Relaxed crystal structures

SnGeTeS (R3m), relaxed in r2SCAN:
{"group": "R3m", "cell": {"a": 4.131, "c": 22.052}, "sites": [["Ge", "3a", 0, 0, 0], ["S", "3a", 0, 0, 0.2401], ["Sn", "3a", 0, 0, 0.5146], ["Te", "3a", 0, 0, 0.734]]}

Ge2TeSe (P63mc), relaxed in r2SCAN:
{"group": "P6_3mc", "cell": {"a": 3.905, "c": 16.512}, "sites": [["Se", "2b", "1/3", "2/3", 0], ["Ge", "2b", "1/3", "2/3", 0.5773], ["Ge", "2a", 0, 0, 0.1949], ["Te", "2b", "1/3", "2/3", 0.2872]]}

Ge2TeS (P63mc), relaxed in r2SCAN:
{"group": "P6_3mc", "cell": {"a": 3.838, "c": 16.257}, "sites": [["S", "2b", "1/3", "2/3", 0], ["Ge", "2b", "1/3", "2/3", 0.5697], ["Ge", "2a", 0, 0, 0.1913], ["Te", "2b", "1/3", "2/3", 0.2865]]}

GeSiTe2 (P63mc), relaxed in r2SCAN:
{"group": "P6_3mc", "cell": {"a": 3.955, "c": 16.767}, "sites": [["Te", "2b", "1/3", "2/3", 0], ["Si", "2b", "1/3", "2/3", 0.5854], ["Ge", "2a", 0, 0, 0.1865], ["Te", "2b", "1/3", "2/3", 0.277]]}

Ge4TeSe3 (P3m1), relaxed in r2SCAN:
{"group": "P3m1", "cell": {"a": 3.838, "c": 16.459}, "sites": [["Se", "1b", "1/3", "2/3", 0], ["Ge", "1c", "2/3", "1/3", 0.0789], ["Ge", "1a", 0, 0, 0.1969], ["Te", "1b", "1/3", "2/3", 0.291], ["Se", "1c", "2/3", "1/3", 0.511], ["Ge", "1b", "1/3", "2/3", 0.5909], ["Ge", "1a", 0, 0, 0.7106], ["Se", "1c", "2/3", "1/3", 0.7903]]}

SnGeTeSe (P63mc), relaxed in r2SCAN:
{"group": "P6_3mc", "cell": {"a": 4.048, "c": 16.859}, "sites": [["Se", "2b", "1/3", "2/3", 0], ["Sn", "2b", "1/3", "2/3", 0.5853], ["Ge", "2a", 0, 0, 0.2097], ["Te", "2b", "1/3", "2/3", 0.2962]]}

Ge4Te3Se (P3m1), relaxed in r2SCAN:
{"group": "P3m1", "cell": {"a": 3.968, "c": 16.798}, "sites": [["Se", "1b", "1/3", "2/3", 0], ["Ge", "1c", "2/3", "1/3", 0.0744], ["Ge", "1a", 0, 0, 0.1898], ["Te", "1b", "1/3", "2/3", 0.2796], ["Te", "1c", "2/3", "1/3", 0.5004], ["Ge", "1b", "1/3", "2/3", 0.5898], ["Ge", "1a", 0, 0, 0.702], ["Te", "1c", "2/3", "1/3", 0.7911]]}

SnGeTeS (P63mc), relaxed in r2SCAN:
{"group": "P6_3mc", "cell": {"a": 3.986, "c": 16.587}, "sites": [["S", "2b", "1/3", "2/3", 0], ["Sn", "2b", "1/3", "2/3", 0.5776], ["Ge", "2a", 0, 0, 0.206], ["Te", "2b", "1/3", "2/3", 0.2955]]}

Ge2TeSe (R3m), relaxed in r2SCAN:
{"group": "R3m", "cell": {"a": 4.059, "c": 21.708}, "sites": [["Ge", "3a", 0, 0, 0], ["Se", "3a", 0, 0, 0.2326], ["Ge", "3a", 0, 0, 0.5081], ["Te", "3a", 0, 0, 0.7362]]}

Ge2TeSe (R3m), relaxed in r2SCAN:
{"group": "R3m", "cell": {"a": 3.908, "c": 24.971}, "sites": [["Se", "3a", 0, 0, 0], ["Te", "3a", 0, 0, 0.1896], ["Ge", "3a", 0, 0, 0.4619], ["Ge", "3a", 0, 0, 0.7177]]}

Ge2TeSe (R3m), relaxed in HSEsol:
{"group": "R3m", "cell": {"a": 3.858, "c": 24.107}, "sites": [["Se", "3a", 0, 0, 0], ["Te", "3a", 0, 0, 0.1933], ["Ge", "3a", 0, 0, 0.3858], ["Ge", "3a", 0, 0, 0.7973]]}

Ge2TeSe (R3m), relaxed in HSEsol:
{"group": "R3m", "cell": {"a": 4.023, "c": 20.878}, "sites": [["Ge", "3a", 0, 0, 0], ["Se", "3a", 0, 0, 0.237], ["Ge", "3a", 0, 0, 0.5096], ["Te", "3a", 0, 0, 0.7392]]}

Ge2TeSe (P2/m), relaxed in r2SCAN:
{"group": "P2/m", "cell": {"a": 6.728, "b": 3.905, "c": 8.757, "beta": 106.46}, "sites": [["Ge", "2m", 0.2052, 0, 0.116], ["Ge", "2n", 0.2841, 0.5, 0.8861], ["Te", "2m", 0.3864, 0, 0.7033], ["Se", "2n", 0.0983, 0.5, 0.2686]]}
